Relaxed point defects in Ag2SnSe3 (Cc)

Each is one defect in a periodic cell, named by the atoms that it adds and removes. Nearby atoms may have rearranged, and its site needn't be the most stable one. Unless it was free, the lattice is the bulk crystal's, which may come from another functional.

One Se vacancy (Ag48Se71Sn24, charge -2), relaxed in r2SCAN+rVV10:
143
Lattice="11.0062 -6.3628 0.1122 11.0062 6.3628 0.1122 -2.5255 0 27.3793" pbc="T T T"
Sn 3.498 -1.08 0.227
Sn 10.826 -1.1 0.293
Sn 18.141 -1.121 0.417
Se 2.202 1.039 0.578
Ag 7.334 -3.191 0.737
Se 9.536 1.024 0.687
Ag 14.682 -3.165 0.85
Se 16.869 1.019 0.763
Ag 11.115 3.079 0.88
Se 5.966 -0.946 1.115
Se 13.308 -0.898 1.083
Se 9.634 5.321 1.138
Se 9.874 -3.218 1.254
Se 6.207 3.129 1.312
Se 13.653 3.129 1.335
Ag 2.559 1.577 3.055
Ag 9.867 1.414 3.207
Ag 17.245 1.544 3.259
Sn 5.931 -0.726 3.774
Sn 13.319 -0.695 3.757
Sn 9.624 5.623 3.778
Ag 9.781 -2.663 3.917
Ag 5.759 3.496 4.011
Ag 13.197 3.572 3.954
Se 1.068 -0.481 4.22
Se 8.496 -4.953 4.435
Se 8.377 -0.543 4.356
Se 15.769 -0.476 4.372
Se 4.829 -2.982 4.544
Se 12.311 -2.895 4.509
Se 8.474 3.378 4.515
Se 4.629 1.233 4.631
Se 12.056 1.312 4.605
Ag 12.334 4.724 6.592
Ag 15.532 -1.574 6.677
Ag 8.623 -1.151 6.871
Ag 18.756 0.786 6.904
Sn 11.768 -3.626 7.224
Sn 4.915 -3.006 7.222
Ag 12.339 0.959 7.237
Sn 8.555 3.329 7.177
Ag 4.805 1.077 7.324
Se 7.352 -3.211 7.845
Se 10.993 -1.18 7.858
Se 3.455 -1.084 7.928
Se 7.397 1.088 7.918
Se 14.291 -3.299 8.03
Se 17.923 -1.278 8.041
Se 14.858 1.055 8.008
Se 10.923 3.117 7.987
Sn 11.105 -4.963 10.194
Ag 7.795 -2.94 10.419
Ag 10.41 -1.252 10.355
Ag 14.82 -2.848 10.547
Sn 7.223 1.27 10.541
Ag 3.445 -1.002 10.626
Sn 14.567 1.2 10.627
Ag 11.055 3.414 10.632
Ag 18.231 -0.941 10.692
Se 6.11 -0.959 10.918
Se 13.184 -0.858 11.007
Se 9.806 5.629 10.974
Se 9.734 1.174 11.36
Se 2.525 1.307 11.408
Se 17.098 1.35 11.441
Se 6.115 3.265 11.577
Se 13.413 3.183 11.652
Se 9.901 -3.314 11.789
Ag 5.582 -1.134 13.404
Ag 9.279 5.252 13.427
Ag 13.016 -1.191 13.517
Sn 2.127 1.087 13.914
Sn 9.461 1.087 13.974
Sn 16.842 1.123 14.036
Se 0.868 -1.058 14.309
Ag 6.09 3.156 14.293
Se 8.167 -1.023 14.417
Se 15.598 -1.036 14.398
Ag 13.404 3.168 14.359
Ag 9.771 -3.093 14.476
Se 8.318 -5.355 14.802
Se 11.957 0.946 14.821
Se 4.633 0.974 14.785
Se 4.901 -3.127 14.943
Se 8.599 3.25 14.963
Se 12.296 -3.135 15.087
Ag 1.394 -1.59 16.732
Ag 16.017 -1.572 16.854
Ag 8.728 -1.534 16.851
Sn 8.28 -5.629 17.415
Sn 4.658 0.743 17.384
Sn 11.967 0.743 17.441
Ag 4.518 -3.47 17.611
Ag 8.169 2.864 17.613
Ag 11.82 -3.523 17.71
Se -0.256 0.467 17.766
Se 7.117 0.498 17.906
Se 14.444 0.52 17.884
Se 7.209 -3.343 18.214
Se 3.544 3.008 18.175
Se 10.872 3.013 18.236
Se 3.393 -1.213 18.323
Se 10.752 -1.229 18.418
Se 18.038 -1.244 18.447
Ag 11.076 -5.079 20.248
Ag 14.724 1.27 20.288
Ag 7.37 1.364 20.261
Sn 7.386 -3.333 20.848
Sn 3.744 3.033 20.808
Sn 11.061 3.035 20.874
Ag 3.77 -0.937 20.972
Ag 11.079 -0.962 21.078
Ag 18.425 -0.945 21.086
Se 9.804 -3.232 21.558
Se 6.32 -1.05 21.617
Se 2.286 1.123 21.559
Se 9.616 1.121 21.639
Se 6.132 3.182 21.601
Se 13.482 3.159 21.566
Se 9.97 5.306 21.648
Se 13.648 -1.064 21.677
Se 16.949 1.114 21.717
Ag 10.051 -3.382 24.148
Sn 6.036 -1.224 24.23
Ag 2.064 1.094 24.19
Ag 6.363 2.917 24.203
Ag 13.708 2.957 24.16
Sn 13.392 -1.212 24.298
Ag 9.384 1.14 24.266
Sn 9.704 5.154 24.27
Ag 16.829 1.06 24.366
Se 4.762 0.909 24.637
Se 12.117 0.932 24.616
Se 8.488 -5.411 24.703
Se 1.212 -1.263 24.977
Se 8.544 -1.235 25.047
Se 15.889 -1.266 25.169
Se 4.889 -3.155 25.352
Se 12.241 -3.12 25.455
Se 8.567 3.257 25.468
Ag 11.787 1.178 27.124
Ag 8.051 -5.286 27.226
Ag 4.417 1.169 27.152

One Se vacancy (Ag48Se71Sn24, charge -1, atomic moments summing to 0.7 μB), loosely relaxed in r2SCAN+rVV10:
143
Lattice="11.0062 -6.3628 0.1122 11.0062 6.3628 0.1122 -2.5255 0 27.3793" pbc="T T T"
Sn 3.483 -1.104 0.235
Sn 10.805 -1.131 0.305
Sn 18.144 -1.135 0.414
Se 2.187 1.01 0.621
Ag 7.342 -3.198 0.707
Se 9.53 1.008 0.666
Se 16.877 1.009 0.742
Ag 14.702 -3.219 0.846
Ag 11.118 3.065 0.884
Se 5.953 -0.969 1.103
Se 13.28 -0.974 1.141
Se 9.638 5.307 1.142
Se 9.868 -3.254 1.274
Se 6.225 3.105 1.305
Se 13.649 3.102 1.347
Ag 2.564 1.509 3.098
Ag 9.853 1.51 3.162
Ag 17.222 1.509 3.237
Sn 5.943 -0.769 3.745
Sn 13.253 -0.767 3.798
Sn 9.614 5.589 3.771
Ag 9.742 -2.802 3.952
Ag 5.739 3.463 3.963
Ag 13.233 3.548 3.963
Se 8.405 -0.585 4.226
Se 1.044 -0.522 4.279
Se 15.722 -0.522 4.311
Se 8.429 -5.032 4.472
Se 4.828 -3.011 4.544
Se 8.45 3.358 4.522
Se 12.278 -3.003 4.593
Se 4.655 1.192 4.626
Se 12.027 1.284 4.581
Ag 15.652 -1.509 6.654
Ag 8.593 -1.266 6.685
Ag 12.303 4.701 6.652
Ag 18.668 0.735 6.936
Sn 4.914 -2.987 7.21
Ag 12.35 1.017 7.206
Sn 8.569 3.284 7.174
Ag 4.845 1.1 7.297
Sn 11.94 -3.478 7.378
Se 7.344 -3.232 7.848
Se 10.949 -1.118 7.789
Se 3.462 -1.047 7.886
Se 7.433 1.03 7.893
Se 14.852 1.08 8.003
Se 14.435 -3.212 8.079
Se 17.941 -1.345 8.106
Se 10.918 3.087 8.05
Sn 11.122 -4.833 10.215
Ag 10.461 -1.135 10.309
Ag 7.799 -2.872 10.415
Ag 3.395 -0.992 10.542
Sn 7.231 1.27 10.511
Sn 14.552 1.254 10.624
Ag 14.839 -2.783 10.655
Ag 11.08 3.517 10.72
Se 9.76 5.732 10.679
Ag 18.116 -0.912 10.793
Se 6.077 -0.93 10.916
Se 13.182 -0.811 11.02
Se 9.74 1.244 11.348
Se 2.519 1.324 11.377
Se 17.081 1.404 11.45
Se 6.14 3.24 11.627
Se 13.433 3.226 11.71
Se 9.922 -3.177 11.772
Ag 9.395 5.258 13.155
Ag 5.573 -1.112 13.41
Ag 13.035 -1.172 13.54
Sn 2.105 1.124 13.91
Sn 9.481 1.124 13.967
Sn 16.848 1.133 14.052
Se 0.879 -1.048 14.267
Se 8.17 -0.981 14.396
Se 15.609 -1.033 14.401
Ag 6.112 3.17 14.384
Ag 13.43 3.175 14.45
Ag 9.677 -3.115 14.504
Se 8.338 -5.437 14.756
Se 4.606 1.003 14.778
Se 11.965 0.962 14.84
Se 8.663 3.347 14.857
Se 4.944 -3.106 14.971
Se 12.225 -3.117 15.073
Ag 1.349 -1.587 16.722
Ag 16.027 -1.551 16.872
Ag 8.675 -1.508 16.851
Sn 8.303 -5.622 17.396
Sn 4.629 0.752 17.387
Sn 11.952 0.743 17.466
Ag 8.131 2.927 17.489
Ag 4.496 -3.475 17.648
Ag 11.852 -3.497 17.746
Se -0.235 0.491 17.758
Se 7.107 0.561 17.846
Se 14.432 0.516 17.899
Se 7.209 -3.353 18.21
Se 10.845 3.007 18.24
Se 14.557 -3.339 18.308
Se 3.367 -1.208 18.316
Se 10.72 -1.226 18.416
Se 18.052 -1.211 18.46
Ag 7.386 1.327 20.233
Ag 11.085 -5.103 20.26
Ag 14.725 1.262 20.305
Sn 3.745 3.022 20.835
Sn 7.396 -3.345 20.852
Sn 11.056 3.028 20.881
Ag 3.779 -0.96 20.975
Ag 11.094 -0.968 21.083
Ag 18.423 -0.943 21.117
Se 9.817 -3.242 21.554
Se 6.331 -1.059 21.611
Se 2.296 1.102 21.573
Se 9.617 1.108 21.642
Se 13.474 3.147 21.582
Se 6.15 3.16 21.577
Se 13.655 -1.069 21.7
Se 16.951 1.115 21.737
Se 9.972 5.294 21.665
Ag 10.056 -3.376 24.14
Sn 6.035 -1.236 24.227
Ag 2.067 1.093 24.203
Ag 6.397 2.902 24.173
Ag 13.672 2.937 24.176
Sn 13.389 -1.214 24.319
Ag 9.374 1.133 24.262
Sn 9.712 5.141 24.285
Ag 16.85 1.031 24.397
Se 4.775 0.907 24.63
Se 8.507 -5.415 24.707
Se 12.099 0.916 24.676
Se 1.219 -1.266 24.994
Se 8.539 -1.249 25.062
Se 15.894 -1.295 25.174
Se 4.881 -3.171 25.336
Se 12.235 -3.127 25.469
Se 8.572 3.247 25.485
Ag 4.408 1.145 27.138
Ag 8.054 -5.3 27.217
Ag 11.771 1.101 27.191

One Ag vacancy (Ag47Se72Sn24, charge -1), loosely relaxed in r2SCAN+rVV10:
143
Lattice="11.0062 -6.3628 0.1122 11.0062 6.3628 0.1122 -2.5255 0 27.3793" pbc="T T T"
Sn 3.426 -1.126 0.199
Sn 10.774 -1.126 0.224
Sn 18.113 -1.13 0.325
Se 2.158 1.018 0.558
Se 9.526 1.027 0.606
Ag 7.38 -3.206 0.683
Se 16.868 1.023 0.705
Ag 11.055 3.142 0.738
Ag 14.701 -3.226 0.757
Se 5.908 -0.99 1.074
Se 13.247 -0.992 1.135
Se 9.591 5.377 1.08
Se 9.903 -3.254 1.279
Se 6.217 3.114 1.257
Se 13.574 3.1 1.343
Ag 2.576 1.541 3.023
Ag 9.895 1.527 3.083
Ag 17.231 1.548 3.179
Sn 5.862 -0.757 3.699
Sn 9.541 5.608 3.711
Sn 13.193 -0.758 3.762
Ag 9.398 -2.902 3.941
Ag 5.707 3.456 3.916
Ag 13.062 3.46 3.993
Se 1.005 -0.521 4.06
Se 8.34 -0.525 4.128
Se 15.668 -0.523 4.203
Se 8.434 3.347 4.498
Se 12.101 -3.023 4.56
Se 4.596 1.205 4.624
Se 15.771 3.345 4.61
Se 11.926 1.209 4.678
Se 19.28 1.208 4.744
Ag 8.652 -1.266 6.53
Ag 15.984 -1.259 6.607
Ag 12.342 5.109 6.575
Sn 4.962 -3.017 7.145
Sn 8.631 3.346 7.146
Sn 12.296 -3.017 7.208
Ag 8.66 -5.387 7.289
Ag 4.974 0.964 7.287
Ag 12.321 0.985 7.34
Se 7.385 -3.122 7.833
Se 14.716 -3.119 7.904
Se 3.523 -1.102 7.915
Se 7.539 1.083 7.922
Se 11.046 3.252 7.859
Se 11.206 -5.282 7.981
Se 10.862 -1.087 7.954
Se 18.204 -1.093 8.013
Se 14.871 1.077 8.006
Ag 7.576 -2.934 10.432
Ag 14.91 -2.926 10.5
Ag 11.232 3.399 10.457
Sn 10.926 -5.138 10.609
Ag 10.64 -1.087 10.596
Ag 3.33 -1.043 10.575
Sn 7.269 1.237 10.55
Sn 14.583 1.23 10.63
Ag 18.012 -1.053 10.658
Se 6.02 -0.902 10.979
Se 9.68 5.438 11.018
Se 13.33 -0.912 11.051
Se 2.423 1.308 11.339
Se 9.761 1.267 11.419
Se 17.09 1.285 11.458
Se 9.76 -3.22 11.744
Se 6.11 3.166 11.669
Se 13.431 3.154 11.762
Ag 5.704 -1.105 13.503
Ag 9.269 5.244 13.538
Ag 13.002 -1.123 13.576
Sn 2.171 1.121 13.971
Sn 9.494 1.112 14.051
Sn 16.826 1.129 14.087
Se 0.887 -1.023 14.267
Se 15.596 -1.033 14.446
Ag 6.095 3.204 14.43
Ag 9.797 -3.121 14.509
Se 8.254 -1.025 14.517
Ag 13.372 3.187 14.542
Se 8.305 -5.34 14.819
Se 4.654 0.993 14.813
Se 11.963 0.971 14.895
Se 4.904 -3.102 14.952
Se 12.308 -3.104 15.104
Se 8.602 3.247 15.054
Ag 1.27 -1.468 16.757
Ag 15.926 -1.56 16.947
Ag 8.887 -1.555 16.963
Sn 8.285 -5.618 17.455
Sn 11.942 0.741 17.546
Sn 4.647 0.774 17.459
Ag 4.516 -3.437 17.646
Ag 11.609 -3.319 17.741
Ag 8.211 2.84 17.76
Se 7.106 0.496 17.915
Se -0.259 0.591 17.854
Se 14.433 0.583 17.899
Se 7.192 -3.342 18.204
Se 14.477 -3.363 18.311
Se 3.35 -1.207 18.284
Se 10.891 3.048 18.28
Se 18.045 -1.245 18.435
Se 10.709 -1.108 18.684
Ag 7.558 1.197 20.343
Ag 10.965 -4.916 20.382
Ag 14.699 1.043 20.411
Sn 3.719 3.01 20.844
Sn 7.388 -3.355 20.861
Ag 3.662 -0.993 20.95
Sn 11.033 2.94 20.934
Ag 7.443 5.371 20.979
Se 9.774 -2.826 21.372
Se 6.163 3.099 21.464
Se 13.481 3.084 21.538
Se 13.5 -1.174 21.637
Se 6.208 -1.101 21.582
Se 9.814 0.865 21.56
Se 2.254 1.084 21.557
Se 9.997 5.279 21.62
Se 16.992 1.06 21.734
Ag 10.133 -3.421 23.825
Ag 6.376 2.896 24.046
Ag 9.302 1.088 24.092
Ag 13.625 2.878 24.12
Sn 5.99 -1.25 24.187
Sn 13.356 -1.234 24.231
Ag 2.069 1.058 24.197
Sn 9.695 5.137 24.216
Ag 16.833 1.049 24.395
Se 8.538 -5.381 24.596
Se 4.767 0.911 24.613
Se 12.054 0.87 24.683
Se 1.195 -1.301 24.972
Se 8.512 -1.297 24.995
Se 15.874 -1.305 25.107
Se 4.816 -3.169 25.313
Se 12.165 -3.142 25.375
Se 8.557 3.213 25.359
Ag 8.035 -5.237 27.091
Ag 4.385 1.114 27.122
Ag 11.757 1.116 27.188

One Sn vacancy (Ag48Se72Sn23, charge -4), relaxed in r2SCAN+rVV10:
143
Lattice="11.0062 -6.3628 0.1122 11.0062 6.3628 0.1122 -2.5255 0 27.3793" pbc="T T T"
Sn 3.427 -1.123 0.222
Sn 10.763 -1.132 0.292
Sn 18.115 -1.124 0.349
Se 2.186 1.039 0.585
Ag 7.342 -3.167 0.704
Se 9.509 1.021 0.667
Se 16.873 1.032 0.709
Ag 14.724 -3.205 0.779
Ag 11.046 3.133 0.77
Se 5.905 -0.957 1.078
Se 9.581 5.355 1.121
Se 13.236 -1.009 1.165
Se 9.852 -3.235 1.344
Se 6.225 3.122 1.288
Se 13.56 3.112 1.37
Ag 2.588 1.515 3.071
Ag 9.934 1.504 3.145
Ag 17.273 1.51 3.195
Sn 5.895 -0.753 3.727
Sn 13.24 -0.77 3.807
Sn 9.564 5.598 3.766
Ag 5.834 3.418 4.017
Ag 9.507 -2.892 4.07
Se 1.036 -0.575 4.066
Ag 13.149 3.434 4.097
Se 15.727 -0.582 4.164
Se 8.37 -0.545 4.18
Se 8.495 3.33 4.549
Se 12.159 -3.027 4.586
Se 15.826 3.337 4.555
Se 4.622 1.204 4.659
Se 11.969 1.195 4.717
Se 19.312 1.215 4.769
Ag 8.653 -1.249 6.621
Ag 15.971 -1.209 6.628
Ag 12.285 5.184 6.656
Sn 4.94 -3.092 7.123
Sn 8.633 3.303 7.236
Sn 12.294 -3.07 7.27
Ag 4.915 1.043 7.383
Ag 12.294 0.979 7.418
Ag 19.596 0.979 7.476
Se 11.145 -5.298 7.944
Se 7.35 -3.122 7.859
Se 3.555 -1.126 7.866
Se 11.053 3.256 7.929
Se 14.703 -3.044 7.987
Se 10.887 -1.119 8.005
Se 18.2 -1.127 8.044
Se 14.86 1.043 7.962
Se 7.508 1.051 7.957
Ag 7.382 -3.037 10.484
Ag 3.262 -1.105 10.48
Ag 14.557 -3.117 10.638
Sn 7.164 1.176 10.617
Ag 11.086 3.427 10.554
Sn 11.023 -5.2 10.671
Ag 10.844 -1.115 10.692
Ag 18.027 -1.047 10.716
Sn 14.411 1.198 10.719
Se 5.933 -0.957 11.091
Se 9.611 5.479 11.172
Se 2.353 1.123 11.406
Se 9.698 1.198 11.372
Se 13.341 -0.964 11.478
Se 16.962 1.22 11.477
Se 9.69 -3.258 11.578
Se 5.99 3.159 11.575
Se 13.319 3.203 11.842
Ag 5.663 -0.997 13.698
Ag 10.096 5.477 13.747
Sn 9.469 1.095 14.007
Ag 12.857 -1.367 14.087
Sn 16.852 1.023 14.111
Ag 10.178 -2.925 14.288
Se 1.501 -0.562 14.327
Se 8.315 -1.114 14.386
Ag 6.214 3.138 14.395
Se 15.589 -1.127 14.485
Ag 13.142 3.346 14.55
Se 12.512 -3.793 14.673
Se 4.644 1.125 14.727
Se 8.404 -5.32 14.752
Se 4.812 -3.197 14.834
Se 8.755 3.375 14.794
Se 11.975 0.993 14.856
Ag 1.028 -1.418 16.655
Ag 8.633 -1.503 16.895
Ag 11.611 -3.22 16.952
Ag 15.947 -1.674 16.964
Sn 4.709 0.735 17.177
Sn 8.351 -5.614 17.324
Ag 8.141 2.842 17.301
Ag 4.474 -3.461 17.466
Sn 11.965 0.787 17.463
Se -0.203 0.738 17.812
Se 14.431 0.52 17.935
Se 7.128 0.556 17.986
Se 3.375 -1.191 18.127
Se 3.4 2.914 18.089
Se 7.163 -3.372 18.162
Se 10.849 3.076 18.222
Se 18.124 -1.256 18.335
Se 10.765 -1.233 18.363
Ag 14.679 1.413 20.287
Ag 11.033 -5.138 20.402
Ag 7.308 1.347 20.37
Ag 3.806 -0.877 20.659
Sn 3.716 3.027 20.675
Sn 7.371 -3.322 20.772
Sn 11.056 3.05 20.843
Ag 18.438 -0.903 20.925
Ag 11.121 -0.948 20.977
Se 9.771 -3.171 21.549
Se 6.091 3.275 21.541
Se 6.271 -1.062 21.578
Se 2.329 1.103 21.56
Se 9.642 1.112 21.619
Se 13.458 3.283 21.58
Se 9.932 5.311 21.635
Se 13.651 -1.046 21.654
Se 16.944 1.118 21.654
Ag 9.964 -3.408 24.125
Ag 6.311 2.874 24.095
Ag 13.647 2.929 24.136
Sn 5.989 -1.263 24.177
Sn 13.342 -1.228 24.241
Ag 2.024 1.076 24.16
Ag 9.411 1.089 24.232
Sn 9.648 5.13 24.242
Ag 16.755 1.048 24.275
Se 4.728 0.873 24.618
Se 8.417 -5.444 24.703
Se 12.096 0.908 24.73
Se 1.155 -1.279 24.985
Se 8.495 -1.263 25.059
Se 15.847 -1.295 25.116
Se 4.85 -3.185 25.335
Se 12.18 -3.133 25.41
Se 8.504 3.209 25.4
Ag 4.397 1.143 27.127
Ag 8.047 -5.239 27.225
Ag 11.738 1.091 27.258

One Sn vacancy (Ag48Se72Sn23, charge -3, atomic moments summing to 0.7 μB), relaxed in r2SCAN+rVV10:
143
Lattice="11.0062 -6.3628 0.1122 11.0062 6.3628 0.1122 -2.5255 0 27.3793" pbc="T T T"
Sn 3.422 -1.133 0.231
Sn 10.758 -1.134 0.295
Sn 18.107 -1.129 0.356
Se 2.187 1.032 0.584
Ag 7.346 -3.175 0.706
Se 9.516 1.021 0.682
Se 16.867 1.031 0.702
Ag 14.719 -3.203 0.771
Ag 11.044 3.138 0.775
Se 5.894 -0.975 1.098
Se 9.573 5.353 1.124
Se 13.232 -1.008 1.165
Se 9.859 -3.247 1.334
Se 6.218 3.114 1.288
Se 13.559 3.098 1.373
Ag 2.587 1.513 3.068
Ag 9.918 1.511 3.164
Ag 17.27 1.521 3.183
Sn 5.867 -0.775 3.746
Sn 13.219 -0.77 3.805
Sn 9.548 5.591 3.764
Ag 9.483 -2.904 4.048
Ag 5.78 3.423 3.993
Se 1.022 -0.58 4.051
Ag 13.122 3.42 4.088
Se 8.347 -0.558 4.159
Se 15.705 -0.559 4.177
Se 8.458 3.331 4.545
Se 12.142 -3.032 4.573
Se 15.8 3.312 4.589
Se 4.608 1.194 4.666
Se 11.953 1.186 4.741
Se 19.297 1.207 4.766
Ag 8.63 -1.254 6.592
Ag 15.971 -1.197 6.62
Ag 12.272 5.167 6.632
Sn 4.916 -3.074 7.162
Sn 8.601 3.309 7.223
Sn 12.278 -3.064 7.252
Ag 4.905 1.037 7.388
Ag 12.274 0.989 7.44
Ag 19.594 0.974 7.467
Se 11.142 -5.301 7.931
Se 7.339 -3.125 7.85
Se 14.695 -3.042 7.948
Se 3.522 -1.113 7.878
Se 11.022 3.265 7.914
Se 10.858 -1.12 7.979
Se 18.178 -1.115 8.049
Se 7.494 1.05 7.958
Se 14.822 1.056 8.082
Ag 7.414 -3.012 10.458
Ag 3.31 -1.045 10.505
Ag 11.059 3.43 10.535
Sn 11.029 -5.2 10.641
Ag 14.628 -3.14 10.588
Sn 7.165 1.182 10.615
Ag 10.761 -1.112 10.653
Ag 18.036 -1.052 10.713
Sn 14.448 1.2 10.764
Se 5.959 -0.955 11.127
Se 9.617 5.492 11.187
Se 13.326 -0.98 11.325
Se 2.354 1.163 11.403
Se 9.7 1.206 11.373
Se 16.984 1.236 11.495
Se 9.7 -3.27 11.588
Se 6.006 3.163 11.605
Se 13.323 3.223 11.777
Ag 5.701 -0.974 13.738
Ag 10.105 5.524 13.769
Ag 12.915 -1.427 13.932
Sn 9.504 1.092 14.009
Sn 16.783 1.066 14.137
Ag 10.251 -2.917 14.27
Se 1.507 -0.412 14.311
Se 8.367 -1.126 14.389
Ag 6.3 3.14 14.426
Se 15.616 -1.151 14.481
Ag 13.031 3.401 14.537
Se 8.337 -5.301 14.74
Se 12.546 -3.842 14.74
Se 4.698 1.165 14.746
Se 4.74 -3.146 14.826
Se 12.017 0.945 14.823
Se 8.831 3.379 14.815
Ag 0.925 -1.353 16.589
Ag 8.641 -1.505 16.903
Ag 11.585 -3.19 16.971
Ag 15.931 -1.651 16.98
Sn 4.712 0.738 17.199
Sn 8.328 -5.608 17.325
Ag 8.142 2.808 17.305
Sn 11.99 0.798 17.444
Ag 4.468 -3.43 17.476
Se -0.229 0.767 17.813
Se 14.452 0.544 17.944
Se 7.128 0.537 18.007
Se 3.336 -1.172 18.105
Se 3.428 2.915 18.122
Se 7.163 -3.37 18.16
Se 10.865 3.083 18.204
Se 18.138 -1.272 18.322
Se 10.776 -1.203 18.369
Ag 14.671 1.418 20.306
Ag 11.034 -5.202 20.427
Ag 7.32 1.364 20.38
Ag 3.852 -0.904 20.632
Sn 3.722 3.001 20.705
Sn 7.388 -3.337 20.782
Sn 11.077 3.049 20.838
Ag 18.426 -0.913 20.915
Ag 11.13 -0.955 20.994
Se 9.794 -3.193 21.533
Se 6.3 -1.069 21.588
Se 2.349 1.061 21.56
Se 9.66 1.112 21.607
Se 6.094 3.269 21.562
Se 13.468 3.291 21.599
Se 9.915 5.283 21.643
Se 13.661 -1.068 21.661
Se 16.949 1.109 21.653
Ag 9.965 -3.414 24.117
Ag 6.332 2.862 24.117
Sn 6.002 -1.267 24.184
Sn 13.352 -1.247 24.248
Ag 2.047 1.056 24.165
Ag 9.42 1.083 24.224
Ag 13.665 2.91 24.157
Ag 16.747 1.03 24.273
Sn 9.664 5.131 24.256
Se 4.745 0.867 24.639
Se 8.419 -5.45 24.696
Se 12.104 0.891 24.72
Se 1.168 -1.292 24.997
Se 8.508 -1.264 25.062
Se 15.854 -1.309 25.128
Se 4.871 -3.194 25.339
Se 12.183 -3.155 25.403
Se 8.528 3.202 25.404
Ag 8.059 -5.255 27.22
Ag 4.405 1.114 27.154
Ag 11.732 1.087 27.244

One interstitial Se atom (Ag48Se73Sn24, charge -2), relaxed in r2SCAN+rVV10:
145
Lattice="11.0062 -6.3628 0.1122 11.0062 6.3628 0.1122 -2.5255 0 27.3793" pbc="T T T"
Sn 3.408 -1.132 0.22
Sn 10.787 -1.117 0.322
Sn 18.114 -1.146 0.402
Se 2.117 1.01 0.464
Se 9.537 1.039 0.657
Se 16.819 0.994 0.677
Ag 7.327 -3.262 0.82
Ag 14.689 -3.245 0.843
Ag 10.993 3.171 0.908
Se 5.88 -1.029 1.078
Se 9.599 5.431 1.071
Se 9.889 -3.278 1.247
Se 13.266 -1.002 1.197
Se 6.205 3.101 1.307
Se 13.535 3.125 1.405
Ag 2.689 1.358 2.913
Ag 16.968 1.416 3.205
Ag 9.61 1.47 3.212
Sn 5.917 -0.788 3.719
Sn 9.578 5.655 3.727
Sn 13.294 -0.716 3.843
Se 8.421 -0.89 3.902
Ag 9.932 -3.062 3.982
Ag 6.01 3.463 4.026
Ag 13.027 3.543 4.106
Se 1.022 -0.431 4.204
Se 15.733 -0.62 4.448
Se 4.684 1.242 4.514
Se 19.284 1.348 4.475
Se 12.428 -3.065 4.603
Se 11.903 1.233 4.59
Se 15.742 3.352 4.62
Se 8.611 3.465 4.583
Ag 8.755 -1.638 6.388
Ag 12.089 5.044 6.721
Se 7.744 0.97 6.784
Ag 8.745 -4.705 6.941
Ag 15.898 -1.154 7.003
Sn 4.871 -2.959 7.152
Ag 12.036 1.18 7.249
Sn 12.469 -2.979 7.28
Ag 5.198 0.885 7.252
Sn 8.438 3.372 7.429
Se 18.404 -0.643 7.62
Se 3.484 -0.987 7.829
Se 11.179 -5.167 7.924
Se 10.909 -1.105 7.865
Se 14.66 1.186 7.991
Se 14.821 -3.217 8.095
Se 7.191 -2.935 8.143
Se 10.879 3.314 8.175
Se 6.785 2.475 9.432
Sn 8.095 0.127 9.779
Ag 17.727 -0.623 10.08
Ag 3.961 -1.11 10.416
Sn 10.813 -4.945 10.535
Ag 10.859 -0.898 10.56
Sn 14.383 1.36 10.612
Ag 14.833 -3.066 10.84
Ag 10.831 3.755 10.832
Ag 6.687 -2.508 10.882
Se 9.311 5.819 10.992
Se 13.399 -0.878 11.16
Se 2.315 1.191 11.29
Se 9.499 -2.972 11.365
Se 16.883 1.406 11.488
Se 13.353 3.442 11.542
Se 6.297 3.625 11.477
Se 6.001 -0.056 11.564
Se 9.943 1.383 11.578
Ag 9.423 4.976 13.391
Ag 5.6 -1.679 13.453
Ag 13.041 -1.05 13.716
Sn 2.098 1.084 13.896
Ag 9.669 -3.255 13.996
Sn 9.448 1.021 14.031
Sn 16.797 0.917 14.084
Ag 6.085 2.812 14.088
Ag 13.491 3.211 14.199
Se 0.876 -1.077 14.324
Se 15.657 -1.294 14.428
Se 8.206 -1.119 14.513
Se 8.306 -5.502 14.74
Se 4.576 0.764 14.743
Se 11.965 1.049 14.904
Se 12.115 -3.166 14.953
Se 8.502 3.158 15.003
Se 4.84 -3.405 15.121
Ag 1.348 -1.629 16.758
Ag 8.81 -1.606 16.908
Ag 16.039 -1.569 16.93
Sn 8.297 -5.617 17.37
Sn 4.616 0.746 17.372
Sn 12.014 0.727 17.477
Ag 11.858 -3.509 17.635
Se -0.243 0.497 17.74
Ag 8.136 2.872 17.657
Ag 4.49 -3.47 17.852
Se 7.083 0.48 17.854
Se 14.475 0.49 17.986
Se 7.217 -3.354 18.236
Se 14.533 -3.348 18.296
Se 10.867 2.973 18.264
Se 3.343 -1.197 18.35
Se 10.808 -1.245 18.456
Se 18.074 -1.208 18.487
Ag 11.077 -5.096 20.24
Ag 7.348 1.341 20.214
Ag 14.72 1.224 20.406
Sn 3.71 3.018 20.825
Sn 7.398 -3.355 20.87
Sn 11.063 3.013 20.892
Ag 3.783 -0.975 20.997
Ag 11.053 -0.943 21.119
Ag 18.403 -0.934 21.136
Se 9.822 -3.241 21.547
Se 6.333 -1.064 21.626
Se 2.279 1.087 21.572
Se 9.578 1.125 21.645
Se 13.471 3.139 21.628
Se 6.116 3.165 21.565
Se 9.97 5.282 21.627
Se 13.617 -1.079 21.716
Se 16.953 1.124 21.799
Ag 10.03 -3.339 24.151
Sn 6.015 -1.239 24.24
Ag 2.054 1.077 24.208
Ag 6.386 2.87 24.157
Ag 13.689 2.913 24.226
Sn 9.708 5.12 24.244
Sn 13.363 -1.214 24.337
Ag 9.364 1.128 24.274
Se 8.495 -5.426 24.545
Ag 16.795 1.04 24.478
Se 4.753 0.899 24.66
Se 12.077 0.918 24.714
Se 1.199 -1.296 24.979
Se 8.525 -1.238 25.071
Se 15.869 -1.314 25.158
Se 4.875 -3.15 25.408
Se 12.217 -3.141 25.467
Se 8.551 3.257 25.471
Ag 7.973 -5.209 27.022
Ag 4.405 1.084 27.194
Ag 11.643 1.133 27.229
